Relaxed structures from a DFT study of these cases:
- tetrakis(dimethylamido)hafnium adsorbed on a full inhibitor layer of trimethoxy(propyl)silane (bound by Si(nPr)(OMe)3 + H* → SiC5H13O2* + CH4O; 2.0 per nm²) on amorphous TiO2 with 4.1 OH per nm²
- the reaction O-H* + Hf(NMe2)4 → O-Hf(NMe2)3* + HNMe2 (Hf(NMe2)4 = tetrakis(dimethylamido)hafnium) at a full inhibitor layer of trimethoxy(propyl)silane (bound by Si(nPr)(OMe)3 + H* → SiC5H13O2* + CH4O; 2.0 per nm²) on amorphous TiO2 with 4.1 OH per nm²
- the reaction O-[C5H13O2Si]* + Hf(NMe2)4 → O-Hf(NMe2)3* + [C5H13O2Si]NMe2 (Hf(NMe2)4 = tetrakis(dimethylamido)hafnium) at a full inhibitor layer of trimethoxy(propyl)silane (bound by Si(nPr)(OMe)3 + H* → SiC5H13O2* + CH4O; 2.0 per nm²) on amorphous TiO2 with 4.1 OH per nm²
- tetrakis(dimethylamido)hafnium adsorbed on a full inhibitor layer of trimethoxy(propyl)silane (bound by Si(nPr)(OMe)3 + H* → SiC5H13O2* + CH4O; 2.0 per nm²), less one molecule per cell, on amorphous TiO2 with 4.1 OH per nm²
- the reaction O-H* + Hf(NMe2)4 → O-Hf(NMe2)3* + HNMe2 (Hf(NMe2)4 = tetrakis(dimethylamido)hafnium) at a full inhibitor layer of trimethoxy(propyl)silane (bound by Si(nPr)(OMe)3 + H* → SiC5H13O2* + CH4O; 2.0 per nm²), less one molecule per cell, on amorphous TiO2 with 4.1 OH per nm²
- the reaction O-[C5H13O2Si]* + Hf(NMe2)4 → O-Hf(NMe2)3* + [C5H13O2Si]NMe2* (Hf(NMe2)4 = tetrakis(dimethylamido)hafnium) at a full inhibitor layer of trimethoxy(propyl)silane (bound by Si(nPr)(OMe)3 + H* → SiC5H13O2* + CH4O; 2.0 per nm²), less one molecule per cell, on amorphous TiO2 with 4.1 OH per nm²

They can include metastable forms and reference structures, such as a clean host or a free molecule. Learned potentials proposed many of the starting structures, and made any amorphous part.

A slab (C18H54HfN4O79Si2Ti36), relaxed in r2SCAN+rVV10 with the first 47 atoms held:
194
Lattice="13 0 0 -6.5 11.2583 0 0 0 32.5" pbc="T T F"
O 7.145 3.862 6
O -3.152 5.491 6.403
O 4.19 3.112 6.476
O 3.922 0.177 6.751
Ti 8.773 4.061 6.781
O -2.293 8.465 6.923
O 9.6 2.466 7.042
Ti 5.65 3.967 7.07
Ti -2.344 6.75 7.476
Ti 3.905 1.723 7.724
O 5.365 5.664 7.66
Ti -2.189 10.043 7.885
O -0.652 6.258 7.987
Ti 9.406 1.253 8.396
O 8.118 4.448 8.43
O 4.618 8.38 8.356
O 4.009 11.092 8.418
O 5.609 2.754 8.466
O 7.615 0.843 8.588
O 2.293 1.978 8.579
O -0.467 9.516 8.633
O -3.709 9.711 8.83
Ti 5.281 6.845 9.042
O 4.681 0.531 9.054
O -3.212 6.684 9.059
O 7.301 7.459 9.077
O 1.489 4.777 9.332
O 6.505 10.214 9.358
Ti 4.756 9.804 9.48
Ti 6.247 1.338 9.596
Ti 8.244 5.801 9.605
Ti 0.101 5.889 9.558
Ti -5.105 9.102 9.731
O 9.809 2.031 9.945
O 3.756 6.204 9.909
Ti 1.299 1.832 10.098
Ti 0.307 9.35 10.187
O 2.165 9.78 10.227
O -0.526 1.768 10.281
O 6.402 5.481 10.282
O 0.693 7.411 10.531
Ti 2.87 4.807 10.566
O -1.097 5.112 10.661
O 4.293 3.589 10.766
O 5.373 8.192 10.752
O -0.17 11.157 10.923
O 1.778 0.325 10.963
O 6.793 2.591 11.059
O 8.899 5.03 11.15
Ti 10.986 1.411 11.191
O 1.806 3.084 11.337
O 4.403 10.714 11.27
Ti 5.809 4.262 11.447
O -4.445 8.718 11.419
O -1.32 8.957 11.386
Ti -2.45 4.922 11.823
Ti 2.672 10.136 11.954
O 1.966 5.51 12.114
O 8.794 0.715 12.158
O 10.676 3.035 12.158
Ti 1.529 7.308 12.298
Ti -2.887 8.539 12.262
O 4.694 5.602 12.375
Ti 5.089 7.515 12.37
O 3.148 8.132 12.361
O -2.439 6.747 12.484
O 0.967 9.344 12.457
Ti 2.201 0.079 12.716
Ti 7.467 1.853 12.659
Ti -0.715 10.376 12.737
O -2.69 10.493 12.776
O 11.954 1.193 13.045
O 6.827 6.979 12.96
Ti 1.907 3.407 13.204
O 6.34 3.902 13.322
O 6.25 0.804 13.43
O 2.271 1.649 13.548
O 5.506 8.971 13.504
O -5.543 10.346 13.587
O -2.124 4.758 13.766
Ti -1.438 2.989 13.872
H 0.188 6.043 13.946
O 0.508 6.956 13.863
Ti 5.478 10.841 13.914
O 0.302 3.603 13.963
O -3.73 8.189 14
Ti 7.345 8.342 13.988
O 3.57 10.526 14.028
O 8.387 2.593 14.132
Ti 4.791 4.977 14.204
O 3.258 4.054 14.251
O -0.895 9.517 14.347
Ti -2.899 6.435 14.383
O 4.384 6.714 14.68
H 7.154 0.308 14.939
Ti 7.5 4.146 15.044
O 8.561 5.565 14.958
H -3.542 10.252 15.291
O 10.789 2.448 15.385
O 1.622 8.787 15.446
O -1.637 6.918 15.456
Ti -0.217 8.261 15.487
O 12.453 0.094 15.558
O 7.91 0.3 15.555
O 5.894 4.694 15.69
O 6.838 7.956 15.666
Ti 2.814 10.055 15.652
H 2.065 1.888 15.826
Ti 9.073 1.864 15.802
H 0.155 5.105 16.108
Ti 5.103 7.586 16.128
O 4.186 9.094 16.447
C -3.561 10.36 16.375
O 8.177 3.187 16.545
H 3.489 0.009 16.642
H 0.783 2.784 16.596
C 1.444 1.925 16.727
H 1.062 6.533 16.686
Si 0.516 0.327 16.785
H -3.057 9.492 16.803
O 9.806 0.369 16.891
H 4.213 2.456 16.891
O -4.894 10.387 16.872
C 0.615 5.576 16.989
H 10.718 0.348 17.231
O -0.501 8.613 17.17
H 3.33 3.927 17.255
H 1.468 4.943 17.279
H 5.354 5.698 17.537
H 8.46 6.377 17.487
O 4.986 6.588 17.645
C 3.597 2.944 17.651
H -1.263 3.87 17.757
H -3.068 5.453 17.797
C 2.356 2.112 17.958
H 2.621 7.958 18.043
O 12.517 0.197 18.086
N -0.321 5.739 18.074
H -0.374 10.794 18.133
C 9.233 6.164 18.238
H 2.682 1.141 18.349
H -4.86 8.48 18.286
H 4.214 3.093 18.54
C -0.76 4.443 18.553
N -3.095 7.39 18.641
H -2.039 10.921 18.71
H 1.784 2.574 18.769
H 0.085 3.832 18.906
Hf -1.063 7.474 18.861
H 2.307 6.492 19
C 2.39 7.576 19.036
C -4.079 8.366 19.047
C -0.992 10.926 19.018
H 8.734 5.671 19.089
H 3.728 10.284 19.125
H -3.629 9.354 19.181
H -1.462 4.555 19.382
C 6.441 11.009 19.368
H 5.736 0.635 19.479
O 1.13 8.109 19.476
H 6.193 9.952 19.496
H -5.481 11.125 19.499
H 9.946 0.664 19.733
H 3.189 7.853 19.726
O 1.795 10.72 19.732
C 3.201 10.871 19.88
H -4.58 8.09 19.993
N -0.772 9.815 19.973
H 12.431 0.341 20.131
Si 0.915 9.5 20.345
H 0.924 6.024 20.816
N -1.06 6.727 20.838
H -2.688 9.969 20.845
H 3.536 10.562 20.876
C -1.641 10.004 21.151
H -3.073 7.163 21.265
C 0.023 5.975 21.429
H -0.243 4.91 21.539
H -1.464 10.977 21.624
C -2.229 6.611 21.679
H -2.546 5.56 21.8
H -1.477 9.207 21.873
C 1.316 9.218 22.133
H 2.286 8.702 22.168
H 0.282 6.328 22.442
H 0.603 8.495 22.541
H 2.065 11.201 22.577
H -2.044 6.991 22.702
C 1.372 10.474 23.01
H 0.394 10.965 23.014
C 1.785 10.163 24.442
H 2.772 9.696 24.469
H 1.081 9.47 24.908
H 1.824 11.065 25.054
